Relaxed crystal structures

AgB3O5 (Pna21), relaxed in r2SCAN:
{"group": "Pna2_1", "cell": {"a": 10.349, "b": 8.317, "c": 3.874}, "sites": [["Ag", "4a", 0.0776, 0.0877, 0], ["B", "4a", 0.028, 0.3981, 0.4226], ["B", "4a", 0.1636, 0.7447, 0.1554], ["B", "4a", 0.1861, 0.4584, 0.9647], ["O", "4a", 0.035, 0.7448, 0.0617], ["O", "4a", 0.0727, 0.5072, 0.7214], ["O", "4a", 0.1324, 0.3518, 0.2137], ["O", "4a", 0.2058, 0.8882, 0.2849], ["O", "4a", 0.2352, 0.6095, 0.1166]]}

RbB3O5 (P212121), relaxed in r2SCAN:
{"group": "P2_12_12_1", "cell": {"a": 6.226, "b": 8.461, "c": 8.735}, "sites": [["Rb", "4a", 0.134, 0.1566, 0.3964], ["B", "4a", 0.128, 0.21, 0.7974], ["B", "4a", 0.1315, 0.4996, 0.7563], ["B", "4a", 0.2149, 0.3805, 0.0087], ["O", "4a", 0.0909, 0.061, 0.7435], ["O", "4a", 0.1292, 0.3357, 0.6997], ["O", "4a", 0.1736, 0.2298, 0.9515], ["O", "4a", 0.2175, 0.5072, 0.9131], ["O", "4a", 0.2359, 0.3946, 0.1628]]}

CaFe3O5 (Cmcm), relaxed in r2SCAN:
{"group": "Cmcm", "cell": {"a": 2.98, "b": 10.05, "c": 12.616}, "sites": [["Ca", "4c", 0, 0.4794, 0.25], ["Fe", "4a", 0, 0, 0], ["Fe", "8f", 0, 0.267, 0.612], ["O", "4c", 0, 0.8056, 0.25], ["O", "8f", 0, 0.0931, 0.1339], ["O", "8f", 0, 0.3581, 0.0513]]}

Ba3AlO5 (I4/mcm), relaxed in r2SCAN:
{"group": "I4/mcm", "cell": {"a": 7.23, "c": 11.661}, "sites": [["Ba", "4a", 0, 0, 0.25], ["Ba", "8h", 0.1769, 0.6769, 0], ["Al", "4b", 0, 0.5, 0.25], ["O", "4c", 0, 0, 0], ["O", "16l", 0.1345, 0.6345, 0.3449]]}

Ba3AlO5 (Pnma), relaxed in r2SCAN:
{"group": "Pnma", "cell": {"a": 10.281, "b": 8.215, "c": 7.319}, "sites": [["Ba", "4c", 0.0328, 0.25, 0.5962], ["Ba", "8d", 0.1702, 0.0236, 0.1051], ["Al", "4c", 0.4013, 0.25, 0.3145], ["O", "4c", 0.2636, 0.25, 0.848], ["O", "4c", 0.4935, 0.25, 0.5202], ["O", "4c", 0.2341, 0.25, 0.3752], ["O", "8d", 0.4338, 0.068, 0.1969]]}

CsB3O5 (P212121), relaxed in r2SCAN:
{"group": "P2_12_12_1", "cell": {"a": 6.047, "b": 8.48, "c": 9.599}, "sites": [["Cs", "4a", 0.0072, 0.2359, 0.1326], ["B", "4a", 0.0306, 0.9255, 0.8038], ["B", "4a", 0.071, 0.1472, 0.6445], ["B", "4a", 0.2364, 0.6275, 0.033], ["O", "4a", 0.0447, 0.7697, 0.7745], ["O", "4a", 0.0891, 0.5619, 0.944], ["O", "4a", 0.1277, 0.4804, 0.6026], ["O", "4a", 0.1682, 0.03, 0.7387], ["O", "4a", 0.2502, 0.2159, 0.5608]]}

CsB3O5 (P212121), relaxed in r2SCAN:
{"group": "P2_12_12_1", "cell": {"a": 6.742, "b": 8.61, "c": 8.723}, "sites": [["Cs", "4a", 0.1186, 0.1473, 0.3754], ["B", "4a", 0.1159, 0.2196, 0.7878], ["B", "4a", 0.1222, 0.5052, 0.7485], ["B", "4a", 0.2281, 0.3843, -0.0061], ["O", "4a", 0.0776, 0.0735, 0.7345], ["O", "4a", 0.1028, 0.3448, 0.6928], ["O", "4a", 0.1814, 0.2368, 0.9378], ["O", "4a", 0.2239, 0.5089, 0.8986], ["O", "4a", 0.2633, 0.3944, 0.1462]]}
